Relaxed structures: Ti2NbZn

In Ti2NbZn, every Nb atom was replaced by Mo, Hf or W. Each began in the structure of Ti2NbZn, and the atoms and the lattice relaxed within its symmetry.

Ti2NbZn (I4/mmm), relaxed in LDA (VASP):
{"group": "I4/mmm", "cell": {"a": 3.9, "c": 8.135}, "sites": [["Nb", "2a", 0, 0, 0], ["Ti", "4d", 0, 0.5, 0.25], ["Zn", "2b", 0, 0, 0.5]]}

Ti2NbZn (I4/mmm), relaxed in vdW-DF2 (VASP):
{"group": "I4/mmm", "cell": {"a": 4.05, "c": 8.499}, "sites": [["Nb", "2a", 0, 0, 0], ["Ti", "4d", 0, 0.5, 0.25], ["Zn", "2b", 0, 0, 0.5]]}

Ti2MoZn (Fm-3m), relaxed in PBEsol (our DFT code):
{"group": "Fm-3m", "cell": {"a": 6.23}, "sites": [["Mo", "4a", 0, 0, 0], ["Ti", "8c", 0.25, 0.25, 0.25], ["Zn", "4b", 0, 0, 0.5]]}

Ti2MoZn (Fm-3m), relaxed in LDA (VASP):
{"group": "Fm-3m", "cell": {"a": 6.173}, "sites": [["Mo", "4a", 0, 0, 0], ["Ti", "8c", 0.25, 0.25, 0.25], ["Zn", "4b", 0, 0, 0.5]]}

Ti2MoZn (started in Fm-3m), relaxed in vdW-DF2 (VASP):
{"group": "I4/mmm", "cell": {"a": 4.546, "c": 6.428}, "sites": [["Mo", "2a", 0, 0, 0], ["Ti", "4d", 0, 0.5, 0.25], ["Zn", "2b", 0, 0, 0.5]]}

Ti2MoZn (Fm-3m), relaxed in r2SCAN+SOC (our DFT code):
{"group": "Fm-3m", "cell": {"a": 6.28}, "sites": [["Mo", "4a", 0, 0, 0], ["Ti", "8c", 0.25, 0.25, 0.25], ["Zn", "4b", 0, 0, 0.5]]}

Ti2HfZn (I4/mmm), relaxed in PBEsol (our DFT code):
{"group": "I4/mmm", "cell": {"a": 3.989, "c": 8.466}, "sites": [["Hf", "2a", 0, 0, 0], ["Ti", "4d", 0, 0.5, 0.25], ["Zn", "2b", 0, 0, 0.5]]}

Ti2HfZn (I4/mmm), relaxed in LDA (VASP):
{"group": "I4/mmm", "cell": {"a": 3.944, "c": 8.341}, "sites": [["Hf", "2a", 0, 0, 0], ["Ti", "4d", 0, 0.5, 0.25], ["Zn", "2b", 0, 0, 0.5]]}

Ti2HfZn (I4/mmm), relaxed in vdW-DF2 (VASP):
{"group": "I4/mmm", "cell": {"a": 4.103, "c": 8.785}, "sites": [["Hf", "2a", 0, 0, 0], ["Ti", "4d", 0, 0.5, 0.25], ["Zn", "2b", 0, 0, 0.5]]}

Ti2HfZn (I4/mmm), relaxed in r2SCAN+SOC (our DFT code):
{"group": "I4/mmm", "cell": {"a": 4.014, "c": 8.608}, "sites": [["Hf", "2a", 0, 0, 0], ["Ti", "4d", 0, 0.5, 0.25], ["Zn", "2b", 0, 0, 0.5]]}

Ti2WZn (Fm-3m), relaxed in PBEsol (our DFT code):
{"group": "Fm-3m", "cell": {"a": 6.241}, "sites": [["Ti", "8c", 0.25, 0.25, 0.25], ["W", "4a", 0, 0, 0], ["Zn", "4b", 0, 0, 0.5]]}

Ti2WZn (started in Fm-3m), relaxed in LDA (VASP):
{"group": "I4/mmm", "cell": {"a": 4.374, "c": 6.184}, "sites": [["Ti", "4d", 0, 0.5, 0.25], ["W", "2a", 0, 0, 0], ["Zn", "2b", 0, 0, 0.5]]}

Ti2WZn (Fm-3m), relaxed in vdW-DF2 (VASP):
{"group": "Fm-3m", "cell": {"a": 6.44}, "sites": [["Ti", "8c", 0.25, 0.25, 0.25], ["W", "4a", 0, 0, 0], ["Zn", "4b", 0, 0, 0.5]]}

Ti2WZn (Fm-3m), relaxed in r2SCAN+SOC (our DFT code):
{"group": "Fm-3m", "cell": {"a": 6.289}, "sites": [["Ti", "8c", 0.25, 0.25, 0.25], ["W", "4a", 0, 0, 0], ["Zn", "4b", 0, 0, 0.5]]}

Ti2HfZn (I4/mmm), held on the lattice of Ti2NbZn, relaxed in r2SCAN (our DFT code):
{"group": "I4/mmm", "cell": {"a": 3.965, "c": 8.324}, "sites": [["Hf", "2a", 0, 0, 0], ["Ti", "4d", 0, 0.5, 0.25], ["Zn", "2b", 0, 0, 0.5]]}

Ti2HfZn (I4/mmm), held on the lattice of Ti2NbZn, relaxed in PBEsol (our DFT code):
{"group": "I4/mmm", "cell": {"a": 3.934, "c": 8.214}, "sites": [["Hf", "2a", 0, 0, 0], ["Ti", "4d", 0, 0.5, 0.25], ["Zn", "2b", 0, 0, 0.5]]}

Ti2HfZn (I4/mmm), held on the lattice of Ti2NbZn, relaxed in LDA (VASP):
{"group": "I4/mmm", "cell": {"a": 3.9, "c": 8.136}, "sites": [["Hf", "2a", 0, 0, 0], ["Ti", "4d", 0, 0.5, 0.25], ["Zn", "2b", 0, 0, 0.5]]}

Ti2HfZn (I4/mmm), held on the lattice of Ti2NbZn, relaxed in vdW-DF2 (VASP):
{"group": "I4/mmm", "cell": {"a": 4.05, "c": 8.499}, "sites": [["Hf", "2a", 0, 0, 0], ["Ti", "4d", 0, 0.5, 0.25], ["Zn", "2b", 0, 0, 0.5]]}

Ti2HfZn (I4/mmm), held on the lattice of Ti2NbZn, relaxed in r2SCAN+SOC (our DFT code):
{"group": "I4/mmm", "cell": {"a": 3.965, "c": 8.325}, "sites": [["Hf", "2a", 0, 0, 0], ["Ti", "4d", 0, 0.5, 0.25], ["Zn", "2b", 0, 0, 0.5]]}
